Relaxed surfaces of SrAuAs (P63/mmc)

Miller indices refer to the conventional cell with roughly a = 4.5 Å, c = 8.4 Å. A slab's termination, or an adsorbate's site, needn't be the most stable one. Unless it was free, the lattice is the bulk crystal's, which may come from another functional.

A (10-12) slab (10 As, 10 Au and 10 Sr atoms), relaxed in r2SCAN+rVV10:
30
Lattice="4.4704 0 0 0 11.4486 0 0 0 27.7575" pbc="T T F"
As 0 6.328 7.753
Au 2.235 0.509 7.964
Sr 2.235 8.572 8.087
Sr 0 3.088 8.301
As 0 11.148 8.406
Au 2.235 5.449 8.605
Au 0 9.535 10.478
As 2.235 3.695 10.581
Sr 0 6.188 10.962
Sr 2.235 0.441 11.121
As 2.235 8.676 11.441
Au 0 2.852 11.53
Au 2.235 6.901 13.328
As 0 1.149 13.486
Sr 2.235 3.594 13.879
Sr 0 9.318 13.879
As 0 6.038 14.272
Au 2.235 0.287 14.43
Au 0 4.335 16.228
As 2.235 9.959 16.316
Sr 2.235 6.746 16.636
Sr 0 0.999 16.796
As 2.235 3.492 17.176
Au 0 9.1 17.279
Au 2.235 1.738 19.152
As 0 7.488 19.352
Sr 0 4.099 19.457
Sr 2.235 10.064 19.671
Au 2.235 6.678 19.794
As 0 0.859 20.005

A (11-24) slab (14 As, 14 Au and 14 Sr atoms), relaxed in r2SCAN+rVV10:
42
Lattice="7.7429 0 0 0 12.2904 0 0 0 24.6021" pbc="T T F"
As 5.22 1.511 7.564
As 2.523 7.656 7.564
Sr 3.994 4.379 7.775
Sr 3.748 10.525 7.775
Au 2.81 1.202 8.03
Au 4.933 7.347 8.03
Au 1.454 5.928 9.1
Au 6.289 12.073 9.1
Sr 7.73 2.782 9.208
As 6.624 5.882 9.16
Sr 0.012 8.927 9.208
As 1.119 12.028 9.16
As 2.611 4.293 10.727
Au 5.214 4.369 10.728
As 5.132 10.438 10.727
Au 2.529 10.514 10.728
Sr 3.951 1.249 10.861
Sr 3.792 7.394 10.861
Au 1.321 2.714 12.301
As 6.505 2.714 12.301
Sr 0 5.786 12.301
As 1.238 8.859 12.301
Au 6.422 8.859 12.301
Sr 0 11.932 12.301
Sr 3.951 4.179 13.741
Sr 3.792 10.324 13.741
As 2.611 1.135 13.875
Au 5.214 1.059 13.874
Au 2.529 7.204 13.874
As 5.132 7.28 13.875
Sr 7.73 2.646 15.394
As 1.119 5.69 15.442
Sr 0.012 8.791 15.394
As 6.624 11.836 15.442
Au 6.289 5.645 15.502
Au 1.454 11.79 15.502
Au 2.81 4.225 16.572
Au 4.933 10.37 16.572
Sr 3.994 1.048 16.827
Sr 3.748 7.193 16.827
As 5.22 3.917 17.038
As 2.523 10.062 17.038

A (21-30) slab (16 As, 16 Au and 16 Sr atoms), relaxed in r2SCAN+rVV10:
48
Lattice="8.4331 0 0 0 11.8275 0 0 0 27.5939" pbc="T T F"
As 2.108 6.412 8.082
Au 2.108 8.865 8.096
Sr 0.012 4.215 8.87
Sr 4.205 4.215 8.87
As 6.325 1.882 9.025
Au 2.108 1.574 9.502
As 2.108 10.925 9.494
Au 6.325 11.382 9.898
Sr 4.238 8.425 10.197
Sr 8.412 8.425 10.197
As 6.325 5.927 10.533
Au 2.108 6.045 10.615
Au 6.325 3.325 11.155
As 2.108 3.484 11.172
Sr 4.219 0.874 11.641
Sr 8.43 0.874 11.641
Au 2.108 10.194 11.953
As 6.325 10.066 12.08
Au 6.325 7.535 12.567
As 2.108 7.635 12.602
Sr 4.246 5.074 13.08
Sr 8.404 5.074 13.08
Au 2.108 2.528 13.597
As 6.325 2.565 13.602
Au 6.325 0.007 13.997
As 2.108 11.797 13.992
Sr 0.029 9.288 14.514
Sr 4.188 9.288 14.514
As 6.325 6.727 14.992
Au 2.108 6.827 15.027
As 2.108 4.296 15.514
Au 6.325 4.168 15.641
Sr 0.003 1.661 15.953
Sr 4.214 1.661 15.953
As 6.325 10.878 16.422
Au 2.108 11.036 16.439
Au 6.325 8.317 16.979
As 2.108 8.435 17.061
Sr 0.021 5.937 17.397
Sr 4.195 5.937 17.397
Au 2.108 2.98 17.696
Au 6.325 0.961 18.092
As 6.325 3.437 18.099
As 2.108 0.652 18.569
Sr 4.228 10.147 18.724
Sr 8.421 10.147 18.724
Au 6.325 5.497 19.498
As 6.325 7.95 19.512

A (10-11) slab (16 As, 16 Au and 16 Sr atoms), relaxed in r2SCAN+rVV10:
48
Lattice="8.9407 0 0 2.2352 9.2793 0 0 0 29.4736" pbc="T T F"
Sr 8.942 3.615 8.103
Au 2.262 1.222 8.358
Au 6.674 1.229 8.357
As 4.467 0.486 8.975
As 8.939 0.62 8.979
Sr 4.476 7.457 9.474
Sr 8.939 7.528 9.58
As 2.182 5.18 9.719
As 6.761 5.163 9.719
Au 4.47 4.62 10.813
Au 8.943 4.646 11.061
Sr 2.277 2.247 11.295
Sr 6.666 2.246 11.302
Au 2.241 9.093 11.466
Au 6.699 9.052 11.473
As 4.463 8.506 12.633
As 8.948 8.52 12.653
Sr 2.266 6.037 12.941
Sr 6.673 6.033 12.938
As 4.469 3.609 13.28
As 8.941 3.567 13.367
Au 2.261 3.056 14.481
Au 6.679 3.07 14.486
Sr 4.474 0.6 14.733
Sr 8.937 0.603 14.74
Au 4.445 7.427 14.993
Au 8.967 7.413 14.988
As 6.705 6.916 16.107
As 2.236 6.874 16.193
Sr 4.439 4.446 16.532
Sr 8.973 4.449 16.535
As 2.243 1.977 16.841
As 6.699 1.963 16.82
Au 4.465 1.389 18.007
Au 8.947 1.431 18
Sr 4.429 8.236 18.178
Sr 8.981 8.236 18.172
Au 6.704 5.836 18.413
Au 2.236 5.862 18.66
As 4.524 5.303 19.754
As 8.885 5.32 19.754
Sr 6.707 2.954 19.894
Sr 2.23 3.026 19.999
As 4.472 0.583 20.494
As 8.944 0.717 20.498
Au 4.444 9.261 21.116
Au 8.972 9.254 21.117
Sr 6.704 6.868 21.371

A (21-35) slab (20 As, 20 Au and 20 Sr atoms), relaxed in r2SCAN+rVV10 with the first 21 atoms held:
60
Lattice="11.4486 0 0 2.6183 11.534 0 0 0 26.3607" pbc="T T F"
Au 5.532 1.343 11.476
Sr 3.106 3.626 11.568
Au 12.129 5.91 11.661
As 11.256 3.509 12.029
Sr 8.83 5.792 12.121
As 6.404 8.076 12.213
Au 5.532 5.675 12.582
Sr 3.106 7.958 12.674
Au 12.129 10.241 12.766
As 11.256 7.841 13.134
Sr 8.83 10.124 13.226
As 3.786 0.873 13.319
Au 5.532 10.006 13.687
Sr 0.488 0.756 13.779
Au 9.51 3.039 13.871
As 8.638 0.638 14.24
Sr 6.212 2.921 14.332
As 3.786 5.205 14.424
Au 2.913 2.804 14.792
Sr 11.936 5.087 14.884
Au 9.51 7.371 14.976
As 9.007 2.312 7.647
Sr 11.268 0.235 7.847
Sr 5.614 2.098 8.377
Au 8.048 0.178 8.473
As 2.424 1.797 8.52
Au 2.937 4.219 8.572
Sr 11.218 4.366 8.806
As 8.991 6.556 8.888
Au 8.071 4.172 9.174
Sr 5.708 6.468 9.443
Au 3.124 8.808 9.461
As 2.4 6.419 9.609
Sr 11.26 8.595 9.909
As 8.894 10.845 10.002
Au 8.074 8.452 10.289
Au 0.728 1.674 10.526
Sr 5.694 10.831 10.518
As 13.865 10.777 10.854
Sr 8.816 1.546 11.09
As 6.334 3.745 11.056
As 8.656 4.977 15.291
Sr 6.171 7.174 15.45
As 3.754 9.394 15.483
Au 2.839 7.022 16
Sr 12.012 9.358 16.02
Au 6.99 0.239 16.186
As 8.787 9.391 16.388
Sr 3.808 0.062 16.616
Au 3.209 11.448 16.729
As 1.215 2.301 16.785
Sr 9.361 2.312 17.021
Au 7.011 4.565 17.308
As 6.085 2.182 17.481
Sr 3.839 4.496 17.771
Au 12.057 4.46 17.849
As 12.61 6.849 17.908
Au 7.111 8.445 18.008
Sr 9.478 6.574 18.129
As 6.174 6.348 18.855

A (21-33) slab (32 As, 32 Au and 32 Sr atoms), relaxed in r2SCAN+rVV10:
96
Lattice="11.8275 0 0 1.6896 19.0145 0 0 0 25.7836" pbc="T T F"
As 5.983 3.5 7.715
As 6.819 13.148 7.66
Sr 1.51 15.472 8.026
Sr 8.42 1.61 8.396
Sr 9.252 11.159 8.368
Au 4.524 13.51 8.471
Au 3.723 3.827 8.61
As 11.483 8.94 8.632
As 12.377 18.323 8.657
Au 2.099 8.755 8.751
Au 3.022 18.251 8.809
Sr 4.983 6.53 9.05
As 10.986 13.746 9.072
Sr 5.961 16.107 9.099
As 10.061 4.094 9.199
Au 8.395 14.041 9.433
Au 7.51 4.447 9.477
Sr 0.795 2.247 9.605
Sr 1.633 11.66 9.612
Au 6.68 9.319 9.926
As 4.181 9.483 9.937
Au 7.545 18.87 9.877
As 5.041 18.943 10.069
Sr 9.376 7.086 10.211
Sr 10.153 16.651 10.409
As 2.422 4.88 10.497
As 3.264 14.391 10.48
Au 11.739 5.026 10.844
Au 11.062 9.953 10.919
Sr 5.963 12.275 10.923
Au 10.24 0.398 10.965
Sr 5.147 2.753 11.018
Au 12.569 14.546 10.951
As 7.692 0.562 11.444
As 8.529 10.145 11.417
Sr 1.596 7.776 11.617
As 6.758 5.577 11.726
As 7.63 15.022 11.77
Sr 2.482 17.309 11.754
Au 4.218 5.715 12.124
Au 5.097 15.239 12.148
Sr 9.292 3.411 12.235
Au 3.438 10.501 12.202
Sr 10.093 12.93 12.189
Au 2.557 1.017 12.312
As 11.86 1.263 12.731
As 12.715 10.813 12.671
Sr 5.907 8.458 12.891
Sr 6.765 17.988 12.892
As 10.95 6.169 13.053
As 11.785 15.633 13.113
Sr 1.691 4.021 13.549
Au 8.426 6.415 13.472
Au 7.575 11.207 13.635
Sr 2.58 13.517 13.595
Au 9.234 15.945 13.582
Au 6.765 1.717 13.66
Sr 10.19 9.137 14.029
As 5.042 11.424 14.014
As 4.224 1.855 14.058
Sr 11.076 18.67 14.167
As 3.29 6.87 14.34
As 4.143 16.302 14.367
Sr 5.836 4.679 14.766
Au 0.742 7.034 14.819
Au 11.931 11.901 14.833
Au 11.071 2.406 14.939
Sr 6.71 14.172 14.86
Au 1.61 16.494 14.864
As 8.561 2.552 15.287
As 9.409 12.055 15.303
Sr 2.519 9.796 15.375
Sr 1.607 0.346 15.573
As 7.631 7.503 15.715
As 8.491 16.964 15.846
Au 5.127 7.577 15.906
Au 5.993 17.127 15.858
Sr 10.187 5.185 16.179
Sr 11.039 14.786 16.171
Au 3.473 2.985 16.307
Au 4.278 12.405 16.351
As 0.922 3.338 16.584
Sr 6 0.902 16.734
Sr 6.711 10.34 16.684
As 1.686 12.7 16.711
Au 9.65 8.195 16.975
Au 10.573 17.691 17.032
As 12.123 8.124 17.127
Au 7.26 3.605 17.174
As 13.017 17.507 17.152
Au 8.148 12.936 17.313
Sr 2.562 5.822 17.388
Sr 3.42 15.288 17.415
Sr 11.162 10.974 17.757
As 5 3.932 18.069
As 5.853 13.298 18.124

A (21-32) slab (16 As, 16 Au and 16 Sr atoms), relaxed in r2SCAN+rVV10:
48
Lattice="9.5447 0 0 4.1875 11.0614 0 0 0 25.5376" pbc="T T F"
As 7.757 2.503 7.631
As 3.633 5.557 7.937
Sr 10.38 4.19 7.992
Au 4.715 7.747 8.055
Sr 7.745 9.502 8.208
Au 6.552 0.537 8.47
As 8.685 6.66 9.066
Sr 4.773 2.921 9.227
Au 1.791 1.073 9.308
Sr 11.514 8.241 9.329
Au 7.624 4.295 9.443
As 4.95 9.847 9.392
Au 2.872 5.339 10.372
As 9.665 10.653 10.535
Sr 8.499 1.375 10.732
Sr 5.827 6.755 10.738
As 1.922 2.99 10.924
Au 8.69 8.327 11.018
Au 3.998 9.382 11.758
As 6.631 3.826 11.882
Sr 9.503 5.392 12.04
Sr 6.863 10.899 12.149
As 2.916 7.076 12.236
Au 5.549 1.534 12.256
Au 10.4 2.364 13.281
As 7.676 7.885 13.302
Sr 3.728 4.061 13.388
Sr 10.633 9.568 13.498
As 9.318 0.073 13.656
Au 6.593 5.578 13.78
Au 11.447 6.633 14.519
As 4.482 0.909 14.614
Sr 7.45 2.524 14.806
Sr 4.765 8.205 14.8
As 10.471 4.307 15.003
Au 7.72 9.621 15.166
As 5.641 5.113 16.145
Au 12.512 10.665 16.094
Au 4.613 2.826 16.229
Sr 8.622 6.719 16.208
Sr 1.631 0.978 16.31
As 11.451 8.301 16.471
Au 9.396 3.362 17.068
Sr 2.846 5.458 17.33
Au 5.876 7.213 17.483
Sr 9.756 10.77 17.546
As 6.959 9.404 17.601
As 8.192 1.396 17.906

A (22-41) slab (20 As, 20 Au and 20 Sr atoms), relaxed in r2SCAN+rVV10 with the first 24 atoms held:
60
Lattice="7.7429 0 0 3.8715 17.0136 0 0 0 26.2021" pbc="T T F"
Sr 3.871 12.246 11.024
As 6.452 14.336 11.301
Au 9.033 14.336 11.301
Sr 3.871 16.426 11.578
Au 2.581 1.503 11.855
As 5.162 1.503 11.855
Sr 7.743 3.593 12.132
As 2.581 5.683 12.409
Au 5.162 5.683 12.409
Sr 7.743 7.773 12.686
Au 2.581 9.863 12.963
As 5.162 9.863 12.963
Sr 7.743 11.953 13.24
Au 5.162 14.043 13.517
As 10.324 14.043 13.517
Sr 7.743 16.133 13.793
As 1.29 1.209 14.07
Au 6.452 1.209 14.07
Sr 3.871 3.299 14.347
Au 1.29 5.389 14.624
As 6.452 5.389 14.624
Sr 3.871 7.479 14.901
Au 6.452 9.569 15.178
As 9.033 9.569 15.178
As 2.418 6.191 7.78
Sr 7.913 4.096 7.956
Au 4.858 6.113 8.247
As 5.385 10.405 8.346
Sr 7.775 8.316 8.363
Au 2.931 10.378 8.81
Sr 7.724 12.518 8.931
As 10.094 14.661 8.957
Au 4.822 14.592 9.338
As 1.439 1.756 9.498
Sr 7.731 16.665 9.478
Au 6.673 1.739 9.828
Sr 3.834 3.843 10.02
As 6.534 5.913 10.157
Au 1.439 5.976 10.161
Sr 3.902 8.049 10.508
Au 6.333 10.143 10.709
As 8.974 10.126 10.721
Sr 3.998 11.809 15.665
As 6.523 13.774 15.699
Au 9.14 13.781 15.771
Sr 3.939 15.804 15.795
As 4.989 0.994 16.187
Au 2.419 0.827 16.515
Sr 7.795 3.041 16.523
Au 4.817 5.14 16.572
As 2.36 5.132 16.95
Sr 7.742 7.221 17.012
Au 2.952 9.345 17.099
As 5.411 9.295 17.519
Sr 7.767 11.418 17.509
Au 6.662 0.651 17.996
As 10.077 13.287 18.119
Sr 7.791 15.59 18.11
Au 3.974 15.064 18.635
As 1.264 0.319 18.767

A (21-31) slab (32 As, 32 Au and 32 Sr atoms), relaxed in r2SCAN+rVV10:
96
Lattice="11.4486 0 0 4.2615 17.6848 0 0 0 26.9338" pbc="T T F"
Sr 7.085 14.841 7.992
As 5.631 3.594 8.127
Au 7.258 5.443 8.161
As 13.469 12.408 8.206
Au 3.712 14.188 8.21
As 7.257 11.829 8.439
As 10.961 2.808 8.456
Sr 2.522 3.502 8.506
Sr 10.385 12.149 8.633
Sr 5.759 0.69 9.265
Au 9.232 1.283 9.318
Sr 13.549 9.426 9.308
Au 5.632 10.151 9.314
Au 2.323 0.106 9.482
As 8.273 7.284 9.511
Au 10.168 8.866 9.604
As 4.78 16.017 9.577
As 9.706 15.097 9.816
As 1.922 6.28 9.935
Sr 5.131 6.672 9.919
Sr 12.974 15.496 9.904
Au 11.612 4.373 10.369
Sr 8.41 3.978 10.513
Au 7.965 13.156 10.542
Au 5.117 3.554 10.627
Au 12.95 12.369 10.712
Sr 4.718 12.717 10.674
As 3.395 1.652 11.173
As 11.209 10.493 11.241
Sr 11.49 1.23 11.342
Sr 7.861 9.991 11.378
As 8.085 0.585 11.463
As 4.471 9.474 11.479
Au 10.564 16.445 11.869
Au 7.724 6.806 11.998
Au 2.761 7.604 11.963
Au 4.09 15.626 12.024
Sr 7.368 16.018 12.043
Sr 10.982 7.131 12.063
As 5.946 4.939 12.591
As 13.76 13.809 12.646
Sr 2.585 4.478 12.706
Sr 10.452 13.302 12.76
As 10.793 4.028 12.882
As 7.183 12.85 12.951
Au 9.013 2.214 13.285
Sr 5.738 1.726 13.427
Au 5.409 11.011 13.372
Sr 13.565 10.507 13.507
Au 2.446 1.221 13.562
Au 10.291 10.019 13.649
As 4.934 17.067 13.983
As 8.51 8.204 14.052
Sr 5.27 7.754 14.228
Sr 13.113 16.615 14.173
As 1.909 7.293 14.343
As 9.805 16.109 14.288
Sr 8.322 5.102 14.871
Au 11.579 5.426 14.936
Sr 4.749 13.899 14.89
Au 8.027 14.291 14.91
Au 5.094 4.628 14.971
Au 13.002 13.472 15.065
As 3.384 2.759 15.455
As 11.219 11.647 15.471
Sr 11.442 2.242 15.556
Sr 7.814 11.003 15.592
As 8.095 1.739 15.693
As 4.46 10.58 15.761
Au 10.615 17.548 16.222
Au 2.738 8.678 16.307
Sr 7.398 17.201 16.26
Sr 10.893 8.255 16.421
Au 4.151 16.761 16.392
Au 7.692 7.859 16.565
Sr 2.724 5.561 17.015
As 5.933 5.953 16.999
Sr 10.591 14.421 17.03
As 13.859 14.821 17.118
Au 9.136 3.366 17.33
As 11.03 4.948 17.423
As 7.336 13.9 17.357
Au 5.533 12.126 17.452
Au 2.223 2.082 17.62
Sr 5.755 2.807 17.626
Au 10.071 10.95 17.616
Sr 13.545 11.543 17.669
Sr 8.919 0.083 18.301
Sr 5.334 8.73 18.428
As 0.598 0.404 18.495
As 8.343 9.424 18.478
Au 8.405 15.729 18.724
As 10.096 17.509 18.728
Au 12.046 6.79 18.773
As 2.224 8.638 18.807
Sr 5.031 15.076 18.942

A (11-22) slab (12 As, 12 Au and 12 Sr atoms), relaxed in r2SCAN+rVV10:
36
Lattice="7.7429 0 0 0 9.5447 0 0 0 27.2492" pbc="T T F"
Sr 0.139 3.47 7.941
As 1.337 0.742 8.518
As 2.432 5.44 8.489
Au 4.855 5.238 8.917
Au 6.669 0.649 9.077
Sr 0.102 7.348 9.635
Sr 3.783 2.454 9.675
As 6.558 4.525 10.621
Au 2.448 9.27 10.6
Au 1.457 4.475 10.671
As 5.025 9.248 10.672
Sr 3.836 6.42 11.65
Sr 0.071 1.61 11.751
Au 5.183 3.496 12.531
As 1.267 8.216 12.649
Au 6.449 8.282 12.582
As 2.606 3.464 12.697
Sr 3.861 0.57 13.615
Sr 7.732 5.373 13.634
As 6.478 2.478 14.552
As 5.138 7.27 14.6
Au 1.312 2.446 14.718
Au 2.578 7.205 14.667
Sr 3.943 4.332 15.498
Sr 7.708 9.067 15.599
As 2.686 1.418 16.629
Au 5.328 1.467 16.578
As 1.153 6.239 16.578
Au 6.319 6.217 16.649
Sr 7.654 3.488 17.574
Sr 3.974 8.139 17.614
Au 2.797 5.293 18.172
Au 0.983 0.704 18.332
As 5.208 5.2 18.731
As 6.304 0.503 18.76
Sr 4.01 2.472 19.308

A (21-34) slab (18 As, 18 Au and 18 Sr atoms), relaxed in r2SCAN+rVV10 with the first 20 atoms held:
54
Lattice="11.4486 0 0 -5.2367 10.605 0 0 0 26.2189" pbc="T T F"
Sr 0.488 1.183 11.306
Sr 3.594 6.485 11.306
Au 8.638 1.439 11.707
As 0.295 6.741 11.707
Au 1.168 4.345 12.108
As 4.274 9.648 12.108
Sr -2.131 4.601 12.508
Sr 0.975 9.904 12.508
Au 6.019 4.857 12.909
As -2.323 10.159 12.909
As 6.892 2.461 13.31
Au -1.451 7.764 13.31
Sr 3.594 2.717 13.711
Sr 6.699 8.019 13.711
As 0.295 2.972 14.111
Au 3.401 8.275 14.111
Au 1.168 0.577 14.512
As 4.274 5.879 14.512
Sr 9.318 0.832 14.913
Sr 0.975 6.135 14.913
As 2.658 7.05 7.865
Sr 3.013 1.308 7.96
As -4.444 9.841 8.332
Au -0.28 1.449 8.377
Au 3.328 4.843 8.664
Sr 3.503 9.983 8.838
Sr 0.297 4.894 8.988
As 0.281 10.495 9.251
As 9.395 2.764 9.509
Au 8.455 5.066 9.57
Au 1.053 8.024 9.554
Sr -2.189 8.377 10.103
Sr 6.148 2.986 10.168
Au 6.008 8.739 10.423
As 2.917 3.221 10.54
Au 3.847 0.85 10.942
As 6.841 6.352 10.92
Au 5.976 1.159 15.362
As -2.277 6.328 15.354
Au -1.399 3.908 15.743
As 1.661 9.418 15.664
Sr -1.548 9.727 16.115
Sr 6.687 4.145 16.177
Au 3.414 4.598 16.604
As 6.586 9.825 16.7
Au 7.549 7.529 16.811
As 4.189 2.157 16.859
Sr 4.161 7.781 17.222
Sr 1.142 2.516 17.329
Au 1.058 7.78 17.449
Au 10.146 0.686 17.824
As 9.09 2.896 17.893
As 1.757 5.563 18.312
Sr -1.328 5.723 18.365

A (11-20) slab (10 As, 10 Au and 10 Sr atoms), relaxed in r2SCAN+rVV10:
30
Lattice="7.7429 0 0 0 8.4331 0 0 0 24.3407" pbc="T T F"
As 1.501 2.108 7.527
As 6.242 6.325 7.527
Sr 3.871 0 7.82
Sr 3.871 4.217 7.82
Au 6.797 2.108 8.012
Au 0.946 6.325 8.012
Au 2.454 2.108 9.892
As 5.089 2.108 9.927
As 2.653 6.325 9.927
Au 5.289 6.325 9.892
Sr 0 0 9.98
Sr 0 4.217 9.98
Sr 3.871 0 12.17
As 1.313 2.108 12.17
Au 6.449 2.108 12.17
Sr 3.871 4.217 12.17
Au 1.294 6.325 12.17
As 6.43 6.325 12.17
Sr 0 0 14.36
Au 2.454 2.108 14.449
As 5.089 2.108 14.413
Sr 0 4.217 14.36
As 2.653 6.325 14.413
Au 5.289 6.325 14.449
Au 6.797 2.108 16.329
Au 0.946 6.325 16.329
Sr 3.871 0 16.521
Sr 3.871 4.217 16.521
As 1.501 2.108 16.814
As 6.242 6.325 16.814
